Relaxed structures from a DFT study of an N vacancy near the interface of Si3N4 on the polar faces of GaN

They can include metastable forms and reference structures, such as a clean host or a free molecule. Learned potentials proposed many of the starting structures, and made any amorphous part.

A periodic cell (Ga75H21N145Si50, charge -2, net moment 1 μB), relaxed in r2SCAN:
291
Lattice="11.4786 0 0 -0.4415 11.4701 0 -0.2932 -0.2245 23.9293" pbc="T T T"
H 7.285 10.167 0.05
N 10.159 1.203 0.44
N 0.02 6.622 0.54
N 9.176 4.391 0.678
N 6.143 4.94 0.736
N 1.686 0.405 0.835
N 6.999 1.929 0.77
N 3.836 2.69 0.831
N 0.748 3.543 0.831
N 3.016 5.749 0.788
N 10.547 9.615 0.803
N 4.3 11.053 0.792
N 8.282 7.355 0.948
N 5.258 8.045 0.886
N 2.184 8.843 0.86
N 7.416 10.347 1.035
Ga 8.735 2.478 1.261
Ga 4.724 6.211 1.344
Ga 9.23 10.943 1.341
Ga 6.541 0.239 1.447
Ga 0.401 1.651 1.365
Ga 5.698 3.134 1.4
Ga 10.944 4.862 1.425
Ga 1.779 7.014 1.367
Ga 10.117 7.826 1.377
Ga 0.852 10.16 1.42
Ga 3.372 0.875 1.464
Ga 2.574 4.068 1.452
Ga 7.84 5.553 1.462
Ga 6.953 8.572 1.647
Ga 3.939 9.296 1.554
N 0.356 1.719 3.336
N 8.799 2.5 3.269
N 5.659 3.21 3.348
N 10.967 4.829 3.341
N 4.782 6.186 3.258
N 1.689 7.082 3.346
N 10.082 7.842 3.336
N 9.22 10.919 3.311
N 6.544 0.178 3.395
N 3.481 0.916 3.403
N 2.554 3.961 3.382
N 7.872 5.547 3.377
N 0.836 10.1 3.388
N 6.929 8.578 3.543
N 3.96 9.304 3.473
Ga 1.689 0.436 4.005
Ga 10.089 1.226 4
Ga 7.02 1.974 3.968
Ga 3.901 2.712 4.021
Ga 0.793 3.493 4
Ga 9.207 4.272 3.99
Ga 6.097 4.987 3.986
Ga 3.005 5.767 3.957
Ga -0.057 6.606 4.027
Ga 10.542 9.638 4.001
Ga 7.448 10.403 4.039
Ga 8.314 7.342 4.072
Ga 2.166 8.845 4.067
Ga 4.362 11.128 4.075
Ga 5.171 7.866 4.233
N 7.027 2.027 5.932
N 9.218 4.321 5.939
N 6.127 5.008 5.928
N 2.967 5.783 5.916
N 1.699 0.47 5.973
N 10.111 1.259 5.961
N 3.899 2.766 5.969
N 0.802 3.521 5.954
N -0.078 6.628 5.972
N 8.241 7.431 6.008
N 2.279 8.898 6.012
N 10.576 9.664 5.958
N 7.512 10.505 5.969
N 4.364 11.258 6.001
Ga 4.789 6.402 6.341
Ga 6.588 0.261 6.604
Ga 3.452 0.996 6.626
Ga 0.39 1.748 6.63
Ga 8.777 2.531 6.585
Ga 5.672 3.262 6.585
Ga 2.572 4.035 6.595
Ga 10.987 4.822 6.588
Ga 7.861 5.603 6.556
Ga 1.737 7.123 6.585
Ga 10.053 7.913 6.609
Ga 6.784 8.803 6.641
Ga 0.888 10.145 6.632
Ga 9.259 10.941 6.619
Ga 4.186 9.413 6.668
N 4.805 6.37 8.411
N 8.771 2.528 8.544
N 5.671 3.275 8.542
N 11.002 4.82 8.547
N 7.889 5.598 8.5
N 1.725 7.122 8.533
N 6.564 0.236 8.577
N 3.455 1.006 8.591
N 0.405 1.759 8.61
N 2.59 4.052 8.559
N 10.121 7.932 8.561
N 7.03 8.671 8.594
N 3.897 9.408 8.621
N 0.834 10.18 8.608
N 9.237 10.945 8.585
Ga 9.209 4.334 9.122
Ga 6.115 5.083 9.095
Ga 3.053 5.85 9.14
Ga -0.04 6.631 9.131
Ga 8.348 7.386 9.122
Ga 5.25 8.122 9.137
Ga 10.102 1.261 9.2
Ga 7.002 2.022 9.19
Ga 3.907 2.788 9.214
Ga 0.846 3.549 9.239
Ga 2.148 8.89 9.225
Ga 7.466 10.441 9.205
Ga 4.333 11.188 9.19
Ga 1.72 0.473 9.293
Ga 10.562 9.706 9.284
N 8.362 7.398 11.049
N 10.076 1.269 11.146
N 9.204 4.363 11.054
N 6.144 5.029 11.071
N 3.024 5.83 11.114
N -0.048 6.659 11.06
N 5.256 8.069 11.088
N 4.29 11.132 11.134
N 7.002 1.992 11.166
N 3.91 2.79 11.182
N 0.838 3.557 11.244
N 2.153 8.856 11.195
N 7.448 10.425 11.176
N 1.738 0.462 11.304
N 10.571 9.767 11.331
Ga 10.967 4.894 11.643
Ga 6.497 0.18 11.721
Ga 8.783 2.587 11.698
Ga 7.873 5.647 11.7
Ga 4.806 6.279 11.697
Ga 10.105 7.923 11.732
Ga 7.012 8.612 11.699
Ga 3.942 9.309 11.742
Ga 5.687 3.268 11.765
Ga 1.69 7.071 11.804
Ga 3.517 1.003 11.853
Ga 0.359 1.745 11.859
Ga 2.612 4.088 11.907
Ga 9.146 11.022 11.876
Ga 0.938 10.126 12.019
H 0.195 1.569 13.399
N 6.099 -0.052 13.543
H 3.975 1.217 13.509
N 8.945 2.961 13.558
N 10.794 5.21 13.586
N 8.081 5.785 13.63
N 5.006 6.117 13.599
N 10.003 7.827 13.637
N 6.987 8.289 13.598
N 1.409 7.128 13.741
N 5.589 3.181 13.841
N 2.953 4.277 13.796
N 4.061 8.686 13.755
N 9.009 0.013 13.96
H -0.014 4.542 13.994
N 1.578 9.815 13.982
H 6.557 3.406 14.093
Si 9.149 4.582 14.076
Si 8.403 7.425 14.144
H 4.266 9.627 14.126
Si 5.497 7.62 14.191
Si 4.565 4.654 14.341
Si -0.212 6.841 14.262
H 0.435 2.662 14.437
Si 5.492 1.298 14.5
Si 2.391 8.335 14.484
H 9.307 10.981 14.497
Si 6.939 11.189 14.63
Si 8.797 1.723 14.716
N 0.548 3.392 15.15
N 7.202 1.385 15.255
Si 2.174 3.896 15.256
Si 0.889 10.587 15.265
N 1.502 0.797 15.508
N 9.204 4.336 15.746
N 10.663 10.629 15.69
N 3.359 2.716 15.839
N 4.623 0.413 15.907
N 10.075 1.834 15.916
N 5.693 7.639 15.908
N 8.469 7.858 15.859
N 6.58 10.169 15.933
N -0.385 6.785 16.018
N 4.704 4.815 16.081
Si 10.608 3.453 16.164
N 2.8 8.028 16.179
Si -0.124 0.796 16.279
Si 3.007 1.155 16.28
H 9.056 5.126 16.359
N 1.951 5.24 16.399
Si 7.035 8.583 16.439
Si 9.805 7.578 16.898
Si 4.374 7.909 16.904
N 1.287 10.023 16.913
Si 5.253 10.846 16.916
H 6.391 2.013 17.028
Si 4.533 3.318 16.964
Si 3.448 5.372 17.199
Si 0.498 5.74 17.151
Si -0.367 10.191 17.31
N 4.247 9.552 17.546
N 11.069 4.196 17.609
Si 2.508 9.149 17.607
N 5.683 2.328 17.702
H 6.809 6.036 17.828
N 2.577 1.337 17.927
N 10.303 8.904 17.948
N -0.157 0.308 18.007
N 9.394 6.426 18.087
N 4.064 6.674 18.101
N 6.849 0.101 18.173
N 3.495 3.977 18.19
N 7.085 8.751 18.156
H 2.031 0.597 18.341
H 8.741 2.12 18.635
N 0.601 6.729 18.591
Si 7.922 5.978 18.788
Si 2.666 2.712 18.934
Si 7.364 10.343 18.884
Si 10.054 3.87 19.042
Si 5.905 1.253 19.14
N 9.632 2.19 19.12
N 8.346 4.407 19.316
N 2.102 8.827 19.34
Si 10.354 0.671 19.424
Si 10.562 6.496 19.375
N 8.971 10.656 19.508
Si 6.499 8.107 19.721
Si 10.102 9.279 19.651
Si 4.274 6.254 19.824
N 4.969 -0.087 19.948
Si 1.601 7.245 19.946
N 1.29 3.008 19.959
N 3.804 2.275 20.119
N 10.917 4.957 20.07
N 5.424 4.877 20.155
N 7.493 6.839 20.244
N 6.394 2.452 20.35
N 2.562 5.837 20.271
N 9.889 7.753 20.322
N 4.891 7.901 20.273
N 6.633 9.736 20.321
Si 7.113 4.013 20.422
N 2.136 0.297 20.507
Si 1.111 4.63 20.615
N -0.035 9.87 20.602
Si 1.712 10.041 20.588
Si 4.891 3.344 20.746
Si 3.77 0.715 20.799
Si 4.773 9.717 20.807
N 10.983 0.916 21.13
Si 1.123 1.577 21.052
H -0.391 10.688 21.114
Si 8.686 7.348 21.478
H 0.16 8.209 21.522
N 0.698 7.343 21.557
N 3.129 9.852 21.677
Si 7.246 10.078 21.927
N 8.353 0.263 22.154
N 7.368 4.271 22.153
N 0.756 4.806 22.317
N 8.189 8.724 22.319
N 4.517 3.607 22.401
N 9.539 6.004 22.358
N 5.517 10.123 22.404
N 4.071 0.908 22.474
Si 9.8 1.23 22.516
N 1.671 2.282 22.53
N 10.115 3.008 22.514
H 5.501 6.081 22.546
H 7.569 0.789 22.562
Si -0.17 6.22 22.661
Si 8.965 4.371 22.837
Si 5.796 4.685 22.931
Si 3.426 2.38 23.047
Si 0.371 3.328 23.045
Si 4.04 10.796 22.976
H 10.201 9.38 23.711
H 5.028 7.933 23.802
H 1.969 8.638 23.769
H 7.917 7.32 23.873

A periodic cell (Ga75H21N145Si50, net moment 1 μB), relaxed in r2SCAN:
291
Lattice="11.4786 0 0 -0.4415 11.4701 0 -0.2932 -0.2245 23.9293" pbc="T T T"
H 7.27 10.201 0.051
N 10.157 1.219 0.449
N 0.024 6.627 0.549
N 9.179 4.4 0.687
N 1.684 0.42 0.846
N 6.997 1.949 0.789
N 3.837 2.702 0.838
N 0.754 3.555 0.837
N 6.134 4.965 0.756
N 3.038 5.764 0.849
N 10.542 9.626 0.797
N 4.301 11.07 0.793
N 5.261 8.063 0.904
N 2.178 8.851 0.856
N 8.287 7.362 0.952
N 7.415 10.367 1.037
Ga 8.738 2.491 1.252
Ga 9.23 10.958 1.326
Ga 6.535 0.256 1.439
Ga 0.4 1.667 1.361
Ga 5.693 3.154 1.399
Ga 10.947 4.87 1.42
Ga 4.741 6.24 1.384
Ga 1.777 7.024 1.367
Ga 10.123 7.835 1.361
Ga 0.846 10.173 1.402
Ga 3.373 0.889 1.456
Ga 2.576 4.072 1.457
Ga 7.842 5.558 1.459
Ga 3.931 9.317 1.532
Ga 6.967 8.591 1.629
N 0.355 1.73 3.338
N 8.799 2.504 3.27
N 10.967 4.832 3.341
N 4.796 6.26 3.341
N 10.088 7.847 3.327
N 9.219 10.928 3.306
N 6.54 0.191 3.395
N 3.478 0.931 3.405
N 5.655 3.238 3.357
N 2.561 3.98 3.396
N 7.874 5.551 3.381
N 1.685 7.088 3.353
N 0.825 10.112 3.377
N 6.948 8.593 3.539
N 3.938 9.33 3.463
Ga 1.685 0.445 3.993
Ga 10.091 1.233 3.995
Ga 7.017 1.989 3.956
Ga 3.901 2.723 4.02
Ga 0.796 3.501 3.997
Ga 9.209 4.27 3.983
Ga 6.102 5.006 3.998
Ga 3.005 5.784 3.963
Ga -0.06 6.605 4.02
Ga 8.332 7.336 4.045
Ga 2.138 8.853 4.041
Ga 10.536 9.645 3.987
Ga 7.452 10.424 4.02
Ga 4.357 11.15 4.058
Ga 5.186 7.974 4.188
N 7.018 2.014 5.927
N 9.215 4.303 5.934
N 6.121 5.031 5.94
N 2.986 5.793 5.926
N 10.558 9.657 5.947
N 1.696 0.464 5.965
N 10.104 1.245 5.958
N 3.902 2.753 5.971
N 0.805 3.518 5.952
N -0.079 6.61 5.967
N 8.279 7.396 5.986
N 2.219 8.884 5.99
N 7.49 10.473 5.962
N 4.364 11.205 5.995
Ga 4.775 6.34 6.463
Ga 6.58 0.244 6.603
Ga 3.449 0.981 6.623
Ga 0.387 1.742 6.627
Ga 8.772 2.515 6.585
Ga 5.671 3.254 6.587
Ga 2.572 4.023 6.597
Ga 10.983 4.806 6.59
Ga 7.874 5.579 6.562
Ga 1.717 7.103 6.59
Ga 10.078 7.902 6.61
Ga 6.916 8.729 6.606
Ga 4.032 9.397 6.624
Ga 0.852 10.152 6.628
Ga 9.249 10.933 6.618
N 8.768 2.513 8.538
N 5.67 3.258 8.537
N 10.999 4.805 8.542
N 7.886 5.582 8.497
N 4.799 6.336 8.455
N 1.721 7.104 8.53
N 7.011 8.65 8.548
N 6.559 0.218 8.564
N 3.454 0.982 8.578
N 0.4 1.742 8.6
N 2.586 4.034 8.554
N 10.115 7.92 8.556
N 3.906 9.373 8.562
N 0.829 10.161 8.596
N 9.229 10.927 8.577
Ga 9.21 4.317 9.127
Ga 6.124 5.05 9.123
Ga -0.047 6.614 9.137
Ga 8.344 7.368 9.122
Ga 5.246 8.099 9.143
Ga 10.097 1.246 9.199
Ga 7 2.004 9.189
Ga 3.904 2.767 9.215
Ga 0.841 3.531 9.242
Ga 3.031 5.824 9.166
Ga 2.144 8.871 9.219
Ga 7.457 10.425 9.199
Ga 4.332 11.163 9.179
Ga 1.717 0.456 9.288
Ga 10.557 9.694 9.289
N 8.352 7.389 11.037
N 10.071 1.256 11.139
N 9.202 4.352 11.05
N 6.141 5.005 11.082
N 3.017 5.815 11.122
N -0.053 6.647 11.056
N 5.252 8.055 11.076
N 4.285 11.107 11.113
N 6.998 1.977 11.156
N 3.902 2.77 11.169
N 0.834 3.541 11.238
N 2.154 8.844 11.178
N 7.438 10.409 11.164
N 1.727 0.44 11.271
N 10.563 9.755 11.322
Ga 6.484 0.17 11.717
Ga 8.78 2.576 11.698
Ga 10.964 4.88 11.652
Ga 7.872 5.634 11.708
Ga 4.802 6.262 11.704
Ga 10.099 7.908 11.734
Ga 7.005 8.598 11.703
Ga 3.939 9.293 11.75
Ga 5.673 3.237 11.766
Ga 1.684 7.06 11.809
Ga 3.499 0.978 11.864
Ga 0.359 1.725 11.855
Ga 2.61 4.068 11.916
Ga 9.136 11.012 11.875
Ga 0.937 10.114 12.013
H 3.788 1.135 13.447
H 0.215 1.529 13.391
N 6.104 -0.009 13.546
N 8.948 2.954 13.551
N 10.795 5.204 13.584
N 8.082 5.779 13.627
N 5.015 6.103 13.598
N 10 7.823 13.631
N 6.986 8.285 13.592
N 1.406 7.127 13.735
N 4.062 8.682 13.742
N 2.953 4.278 13.794
N 9.027 -0.005 13.936
N 5.582 3.14 13.858
H -0.014 4.537 14.001
N 1.569 9.815 13.961
H 6.553 3.385 14.085
Si 9.151 4.576 14.079
Si 8.403 7.422 14.148
H 4.266 9.619 14.126
Si 5.498 7.611 14.193
Si -0.214 6.838 14.264
H 0.445 2.658 14.448
Si 4.559 4.649 14.353
Si 2.386 8.334 14.48
H 9.324 10.967 14.486
Si 5.59 1.324 14.567
Si 6.959 11.172 14.619
Si 8.832 1.715 14.711
N 0.55 3.398 15.148
N 7.251 1.372 15.275
Si 2.174 3.903 15.262
Si 0.891 10.592 15.255
N 1.515 0.799 15.506
N 9.205 4.329 15.746
N 10.666 10.637 15.681
N 3.365 2.73 15.842
N 4.652 0.448 15.9
N 10.094 1.833 15.909
N 5.694 7.643 15.905
N 8.469 7.855 15.857
N 6.589 10.168 15.927
N -0.385 6.785 16.015
N 4.708 4.824 16.086
Si 10.613 3.457 16.171
N 2.804 8.035 16.169
Si -0.108 0.798 16.283
Si 3.017 1.169 16.277
H 9.044 5.115 16.361
N 1.952 5.249 16.396
Si 7.038 8.582 16.444
Si 9.805 7.578 16.899
Si 4.374 7.918 16.901
N 1.286 10.02 16.897
Si 5.268 10.856 16.917
Si 4.536 3.33 16.978
H 6.418 2.048 17.064
Si 3.447 5.383 17.202
Si 0.5 5.746 17.154
Si -0.366 10.19 17.302
N 4.247 9.568 17.531
N 11.073 4.201 17.613
Si 2.509 9.158 17.603
N 5.69 2.347 17.718
H 6.808 6.038 17.838
N 2.591 1.342 17.926
N 10.301 8.907 17.944
N -0.148 0.308 18.006
N 9.395 6.427 18.09
N 4.063 6.688 18.102
N 6.851 0.109 18.175
N 3.494 3.989 18.197
N 7.084 8.758 18.156
H 2.048 0.599 18.339
N 0.603 6.738 18.592
H 8.741 2.127 18.652
Si 7.924 5.981 18.795
Si 2.67 2.719 18.937
Si 7.368 10.35 18.886
N 9.641 2.195 19.122
Si 10.059 3.876 19.05
Si 5.909 1.261 19.152
N 8.352 4.414 19.332
N 2.106 8.839 19.338
Si 10.359 0.674 19.422
Si 10.563 6.502 19.376
N 8.976 10.662 19.508
Si 10.107 9.285 19.648
Si 6.5 8.114 19.723
Si 4.275 6.264 19.826
Si 1.603 7.256 19.945
N 4.975 -0.08 19.956
N 1.295 3.015 19.966
N 3.809 2.285 20.124
N 10.924 4.965 20.077
N 5.425 4.888 20.167
N 2.563 5.848 20.274
N 7.496 6.848 20.25
N 9.894 7.76 20.324
N 4.892 7.911 20.275
N 6.638 9.742 20.324
N 6.398 2.46 20.367
Si 7.114 4.023 20.434
N 2.14 0.306 20.511
Si 1.12 4.641 20.615
N -0.031 9.877 20.602
Si 1.714 10.051 20.587
Si 3.774 0.725 20.802
Si 4.893 3.354 20.755
Si 4.777 9.722 20.809
N 10.985 0.924 21.138
Si 1.127 1.585 21.056
H -0.39 10.691 21.117
Si 8.689 7.359 21.478
H 0.161 8.221 21.526
N 0.701 7.356 21.566
N 3.132 9.86 21.682
Si 7.252 10.083 21.927
N 8.358 0.271 22.157
N 7.364 4.288 22.171
N 0.767 4.818 22.325
N 8.196 8.732 22.332
N 4.516 3.621 22.413
N 9.542 6.016 22.368
N 5.524 10.129 22.413
H 7.562 0.807 22.526
N 4.073 0.92 22.48
Si 9.799 1.245 22.504
N 1.672 2.289 22.54
N 10.116 3.02 22.524
H 5.493 6.106 22.563
Si -0.167 6.228 22.655
Si 8.966 4.385 22.839
Si 5.788 4.707 22.938
Si 3.426 2.391 23.047
Si 0.375 3.34 23.045
Si 4.044 10.806 22.969
H 10.186 9.387 23.704
H 5.027 7.927 23.817
H 1.959 8.638 23.764
H 7.924 7.325 23.875

A periodic cell (Ga75H21N145Si50, net moment 1 μB), relaxed in r2SCAN:
291
Lattice="11.4786 0 0 -0.4415 11.4701 0 -0.2932 -0.2245 23.9293" pbc="T T T"
H 7.238 10.23 0.046
N 10.149 1.234 0.452
N 0.025 6.634 0.549
N 9.178 4.411 0.691
N 1.673 0.442 0.835
N 6.986 1.971 0.798
N 3.832 2.725 0.839
N 0.76 3.574 0.842
N 6.121 4.994 0.778
N 2.144 8.861 0.811
N 10.52 9.641 0.783
N 4.294 11.107 0.772
N 3.064 5.79 0.891
N 5.252 8.09 0.904
N 8.28 7.373 0.953
N 7.4 10.386 1.031
Ga 8.731 2.503 1.255
Ga 9.212 10.972 1.327
Ga 6.524 0.274 1.442
Ga 3.36 0.912 1.448
Ga 0.392 1.686 1.363
Ga 5.686 3.178 1.411
Ga 10.946 4.88 1.423
Ga 1.776 7.037 1.37
Ga 10.12 7.845 1.352
Ga 0.824 10.192 1.374
Ga 2.582 4.097 1.475
Ga 7.841 5.567 1.464
Ga 4.752 6.287 1.451
Ga 3.894 9.351 1.462
Ga 6.961 8.61 1.625
N 0.344 1.75 3.341
N 8.791 2.505 3.271
N 10.965 4.836 3.342
N 10.093 7.848 3.314
N 0.786 10.138 3.348
N 9.195 10.934 3.309
N 6.527 0.2 3.398
N 3.457 0.973 3.396
N 5.65 3.272 3.369
N 2.57 4.024 3.42
N 7.875 5.548 3.382
N 4.819 6.368 3.441
N 1.685 7.096 3.353
N 3.857 9.411 3.367
N 6.948 8.601 3.535
Ga 1.671 0.458 3.981
Ga 10.082 1.233 3.996
Ga 7.008 1.998 3.959
Ga 3.897 2.749 4.029
Ga 0.804 3.517 4.003
Ga 9.212 4.264 3.984
Ga 6.103 5.041 4.026
Ga 3.031 5.829 4.003
Ga -0.057 6.605 4.019
Ga 8.341 7.329 4.028
Ga 2.091 8.878 4.001
Ga 10.514 9.648 3.977
Ga 7.433 10.419 4.033
Ga 4.327 11.183 4.033
Ga 5.134 8.162 4.19
N 7.019 1.959 5.93
N 9.241 4.249 5.935
N 2.1 8.881 5.95
N 10.524 9.64 5.937
N 1.685 0.459 5.954
N 10.089 1.197 5.96
N 3.91 2.746 5.979
N 0.836 3.515 5.958
N 6.157 4.988 5.959
N 3.104 5.847 5.969
N -0.036 6.571 5.965
N 8.395 7.303 5.959
N 7.417 10.333 5.984
N 4.338 11.182 5.978
Ga 3.912 9.35 6.477
Ga 6.56 0.18 6.597
Ga 3.438 0.971 6.618
Ga 0.381 1.731 6.621
Ga 8.77 2.474 6.588
Ga 5.685 3.216 6.594
Ga 2.611 4.046 6.604
Ga 10.999 4.781 6.594
Ga 7.916 5.523 6.568
Ga 4.92 6.338 6.618
Ga 1.742 7.087 6.591
Ga 10.134 7.867 6.605
Ga 6.974 8.486 6.6
Ga 0.801 10.159 6.619
Ga 9.195 10.878 6.615
N 8.768 2.486 8.541
N 5.679 3.225 8.545
N 11.005 4.783 8.546
N 7.897 5.55 8.505
N 1.731 7.08 8.531
N 7.013 8.614 8.543
N 3.924 9.328 8.46
N 6.558 0.183 8.556
N 3.454 0.957 8.571
N 0.397 1.722 8.595
N 2.591 4.013 8.56
N 4.805 6.275 8.564
N 10.125 7.895 8.554
N 0.829 10.143 8.588
N 9.224 10.898 8.573
Ga 9.221 4.287 9.133
Ga -0.038 6.593 9.141
Ga 8.354 7.337 9.128
Ga 5.248 8.072 9.14
Ga 4.329 11.117 9.141
Ga 10.096 1.217 9.195
Ga 7.003 1.966 9.19
Ga 3.909 2.741 9.216
Ga 0.846 3.507 9.241
Ga 6.149 5.001 9.164
Ga 3.025 5.793 9.197
Ga 2.16 8.853 9.191
Ga 7.454 10.389 9.187
Ga 1.716 0.437 9.28
Ga 10.559 9.67 9.286
N 8.356 7.368 11.041
N 10.073 1.235 11.136
N 9.21 4.332 11.056
N 6.153 4.976 11.113
N 3.014 5.795 11.144
N -0.048 6.628 11.06
N 5.252 8.042 11.075
N 4.286 11.077 11.086
N 7.002 1.952 11.157
N 3.905 2.749 11.17
N 0.838 3.52 11.239
N 2.161 8.829 11.158
N 7.439 10.387 11.157
N 1.726 0.422 11.261
N 10.565 9.735 11.317
Ga 6.481 0.144 11.707
Ga 8.783 2.556 11.7
Ga 10.972 4.861 11.657
Ga 7.882 5.614 11.721
Ga 4.806 6.245 11.703
Ga 10.103 7.891 11.734
Ga 7.008 8.58 11.7
Ga 3.941 9.276 11.749
Ga 3.501 0.952 11.85
Ga 5.676 3.209 11.777
Ga 1.687 7.048 11.811
Ga 0.36 1.705 11.854
Ga 2.612 4.046 11.924
Ga 9.136 10.993 11.868
Ga 0.941 10.097 12
H 3.772 1.102 13.431
H 0.215 1.514 13.391
N 6.105 -0.015 13.54
N 8.953 2.945 13.552
N 10.801 5.196 13.589
N 8.088 5.771 13.636
N 5.018 6.097 13.6
N 10.003 7.816 13.631
N 6.989 8.276 13.591
N 1.408 7.125 13.736
N 4.064 8.676 13.741
N 2.953 4.27 13.799
N 9.031 -0.015 13.932
N 5.581 3.127 13.865
H -0.008 4.531 14.009
N 1.572 9.811 13.955
H 6.553 3.376 14.089
Si 9.156 4.567 14.084
H 4.269 9.614 14.122
Si 8.406 7.415 14.15
Si 5.501 7.604 14.194
Si -0.212 6.833 14.266
Si 4.559 4.644 14.355
H 0.449 2.653 14.456
Si 2.389 8.332 14.479
H 9.328 10.957 14.483
Si 5.6 1.319 14.569
Si 6.963 11.163 14.613
Si 8.838 1.705 14.71
N 0.553 3.392 15.156
Si 0.897 10.592 15.249
N 7.257 1.363 15.272
Si 2.177 3.9 15.268
N 1.523 0.799 15.504
N 10.673 10.637 15.678
N 3.369 2.733 15.848
N 9.206 4.321 15.751
N 4.657 0.451 15.901
N 10.098 1.829 15.911
N 5.697 7.643 15.906
N 8.472 7.854 15.858
N 6.592 10.167 15.926
N -0.384 6.785 16.017
N 4.711 4.827 16.086
Si 10.615 3.452 16.178
N 2.808 8.037 16.168
Si -0.101 0.798 16.282
Si 3.022 1.171 16.279
H 9.045 5.112 16.361
N 1.953 5.251 16.397
Si 7.041 8.582 16.444
Si 9.808 7.58 16.9
Si 4.378 7.922 16.901
N 1.292 10.021 16.893
Si 5.274 10.859 16.917
Si 4.539 3.336 16.981
H 6.423 2.055 17.063
Si 3.449 5.39 17.201
Si 0.502 5.747 17.156
Si -0.36 10.191 17.299
N 4.251 9.572 17.53
N 11.074 4.205 17.618
Si 2.514 9.162 17.603
N 5.697 2.356 17.719
H 6.811 6.041 17.842
N 2.593 1.349 17.928
N 10.305 8.911 17.943
N -0.142 0.31 18.005
N 9.398 6.431 18.092
N 4.065 6.694 18.102
N 6.856 0.116 18.173
N 3.497 3.998 18.197
N 7.088 8.763 18.156
H 2.048 0.608 18.342
N 0.605 6.743 18.593
H 8.744 2.134 18.652
Si 7.927 5.987 18.8
Si 2.669 2.729 18.936
Si 7.373 10.357 18.883
N 9.644 2.201 19.122
Si 10.062 3.883 19.057
Si 5.917 1.273 19.152
N 8.355 4.423 19.344
N 2.107 8.848 19.337
Si 10.364 0.68 19.421
Si 10.566 6.509 19.378
N 8.98 10.668 19.507
Si 10.111 9.293 19.647
Si 6.502 8.123 19.723
Si 4.277 6.275 19.827
Si 1.605 7.266 19.945
N 4.977 -0.064 19.951
N 1.295 3.026 19.965
N 3.809 2.303 20.123
N 10.927 4.974 20.082
N 5.427 4.902 20.17
N 2.566 5.858 20.276
N 7.497 6.858 20.253
N 9.897 7.769 20.324
N 4.894 7.922 20.274
N 6.641 9.753 20.321
N 6.398 2.473 20.372
Si 7.113 4.038 20.445
N 2.14 0.321 20.508
Si 1.124 4.652 20.617
N -0.027 9.887 20.6
Si 1.718 10.065 20.583
Si 3.774 0.743 20.794
Si 4.894 3.369 20.759
Si 4.78 9.737 20.805
N 10.986 0.935 21.14
Si 1.127 1.598 21.057
H -0.388 10.699 21.118
Si 8.691 7.371 21.479
H 0.164 8.233 21.526
N 0.703 7.368 21.567
N 3.137 9.88 21.675
Si 7.255 10.096 21.924
N 8.36 0.285 22.154
N 7.357 4.305 22.184
N 0.773 4.832 22.328
N 8.198 8.745 22.33
N 4.513 3.643 22.418
N 9.543 6.027 22.37
N 5.527 10.149 22.407
H 7.562 0.822 22.515
N 4.075 0.947 22.47
Si 9.8 1.259 22.505
N 1.672 2.304 22.539
N 10.117 3.035 22.528
H 5.49 6.129 22.57
Si -0.166 6.239 22.655
Si 8.964 4.398 22.845
Si 3.424 2.412 23.047
Si 0.378 3.354 23.049
Si 5.778 4.732 22.954
Si 4.049 10.836 22.955
H 1.896 8.623 23.718
H 10.142 9.399 23.692
H 5.027 7.905 23.814
H 7.915 7.329 23.875
